Relaxed structures from a DFT study of a vacancy of N next to interstitial H in Si2N2O (Cmc21)

They can include metastable forms, forms that only their symmetry keeps from distorting, and reference structures, such as a clean host or a free molecule. Many lattices were held, and may come from another functional. Learned potentials proposed many of the starting structures, and made any amorphous part.

A supercell with the defect (1 H, 63 N, 32 O and 64 Si atoms, charge -1, net moment 1 μB), relaxed in HSE06:
160
Lattice="4.4423 8.2515 -9.7118 -4.4423 -8.2515 -9.7118 -13.327 -2.7505 0" pbc="T T T"
N -1.954 -0.684 -18.67
Si -11.768 -3.572 -17.02
Si -10.454 -0.836 -17
Si -7.303 -0.818 -17.003
Si -1.589 -0.822 -16.999
O -13.341 -3.878 -16.77
O -8.878 -1.146 -16.775
N -11.388 -2.072 -16.246
N -2.494 -2.07 -16.232
N -6.372 -2.044 -16.245
N -6.946 0.695 -16.246
N -1.978 0.674 -16.228
Si -10.513 -4.603 -14.601
Si -11.796 -1.918 -14.576
Si -6.025 -1.948 -14.564
Si -2.865 -1.917 -14.557
Si -10.46 0.798 -14.562
Si -7.311 0.824 -14.569
Si -1.595 0.841 -14.561
Si -7.55 -4.686 -14.518
O -9.037 -3.967 -14.396
O -0.031 1.219 -14.357
O -4.442 -1.625 -14.316
O -8.888 1.132 -14.323
N -10.816 -6.139 -13.857
N -11.531 -3.444 -13.83
N -6.439 -3.445 -13.823
N -2.456 -3.416 -13.805
N -10.832 -0.712 -13.813
N -6.928 -0.677 -13.815
N -1.944 -0.668 -13.79
N -6.395 2.074 -13.814
N -2.515 2.078 -13.794
Si -7.129 -6.303 -12.412
O -8.756 -6.618 -12.159
Si -10.345 -6.314 -12.208
Si -6.017 -3.583 -12.172
Si -11.771 -3.6 -12.141
Si -2.856 -3.561 -12.139
Si -10.459 -0.851 -12.141
Si -7.309 -0.837 -12.147
Si -1.574 -0.816 -12.111
Si -6.018 1.92 -12.142
Si -2.877 1.926 -12.117
Si 1.562 4.646 -12.13
Si -1.587 4.67 -12.126
O -4.427 -3.855 -11.944
O -8.884 -1.149 -11.902
O -4.448 1.588 -11.892
O -0.015 4.343 -11.886
O -13.337 -3.906 -11.831
N -15.277 -7.565 -11.384
N -11.265 -7.556 -11.403
N -6.826 -4.869 -11.394
N -10.791 -4.826 -11.416
N -11.376 -2.093 -11.385
N -6.393 -2.076 -11.387
N -2.488 -2.061 -11.361
N -10.852 0.649 -11.377
N -6.946 0.679 -11.393
N -1.953 0.69 -11.352
N -6.364 3.437 -11.395
N -2.505 3.43 -11.356
N 1.961 6.142 -11.367
Si -7.27 -4.71 -9.755
Si -16.195 -10.163 -9.724
Si -14.879 -7.418 -9.719
Si -11.711 -7.41 -9.742
Si -6.022 -7.43 -9.744
Si -10.427 -4.672 -9.737
Si -11.748 -1.938 -9.713
Si -6.018 -1.94 -9.718
Si -2.862 -1.916 -9.687
Si -10.471 0.813 -9.708
Si -7.323 0.818 -9.723
Si -1.579 0.837 -9.67
Si -6.015 3.577 -9.718
Si -2.861 3.569 -9.67
Si -1.573 6.326 -9.704
Si 1.576 6.316 -9.705
O -13.295 -7.104 -9.533
O -4.442 -7.106 -9.482
O -8.849 -4.37 -9.529
O -4.443 -1.624 -9.463
O -8.898 1.126 -9.481
O 0.008 1.121 -9.465
O -4.443 3.876 -9.452
O 0.003 6.638 -9.473
N -15.266 -8.925 -8.962
N -11.364 -8.915 -8.965
N -10.814 -6.169 -8.964
N -6.927 -6.196 -8.951
N -11.354 -3.44 -8.958
N -6.392 -3.445 -8.958
N -6.936 -0.688 -8.963
N -6.43 2.078 -8.976
N -6.935 4.831 -8.974
N -2.465 -3.428 -8.947
N -10.838 -0.692 -8.949
N -1.971 -0.663 -8.909
N -2.455 2.087 -8.89
N -1.955 4.832 -8.935
N 1.944 4.809 -8.944
Si -10.463 -6.317 -7.287
Si -7.313 -6.326 -7.288
Si -11.76 -3.572 -7.287
Si -6.011 -3.585 -7.291
Si -2.856 -3.585 -7.28
Si -10.459 -0.831 -7.277
Si -7.308 -0.834 -7.289
Si -6.031 1.924 -7.31
Si -1.585 4.675 -7.251
Si 1.567 4.671 -7.272
Si -1.591 -0.799 -7.227
O -4.465 1.586 -7.159
Si -2.878 1.943 -7.195
O -4.435 -3.903 -7.055
O -8.89 -6.63 -7.041
O -13.333 -3.876 -7.049
O -8.884 -1.157 -7.046
O -0.003 4.353 -7.032
N -6.427 3.426 -6.559
N -15.272 -7.586 -6.524
N -10.844 -4.815 -6.527
N -6.929 -4.824 -6.52
N -11.387 -2.067 -6.522
N -6.384 -2.076 -6.528
N -2.483 -2.09 -6.511
N -10.825 0.681 -6.524
N -6.94 0.677 -6.544
N -2.517 3.467 -6.478
N -1.983 0.682 -6.425
H -3.656 2.13 -4.952
Si -10.47 -4.666 -4.856
Si -7.319 -4.669 -4.851
Si -6.001 -1.926 -4.856
Si -10.44 0.831 -4.854
Si -7.286 0.846 -4.871
Si -2.852 -1.966 -4.838
Si -11.779 -1.912 -4.848
Si -1.634 0.826 -4.691
O -8.894 -4.345 -4.625
O -4.426 -1.63 -4.608
O -8.864 1.14 -4.617
O -0.017 1.159 -4.583
N -2.519 -3.487 -4.093
N -11.388 -3.425 -4.099
N -6.403 -3.426 -4.089
N -1.882 -0.79 -4.08
N -10.825 -0.677 -4.103
N -6.899 -0.661 -4.108
Si -11.745 -3.576 -2.424
Si -1.555 -0.86 -2.399
Si -10.441 -0.813 -2.434
Si -7.268 -0.801 -2.435
O -8.853 -1.081 -2.196
O -13.301 -3.927 -2.142
N -11.353 -2.064 -1.679
N -6.392 -2.07 -1.666
N -1.938 0.658 -1.69
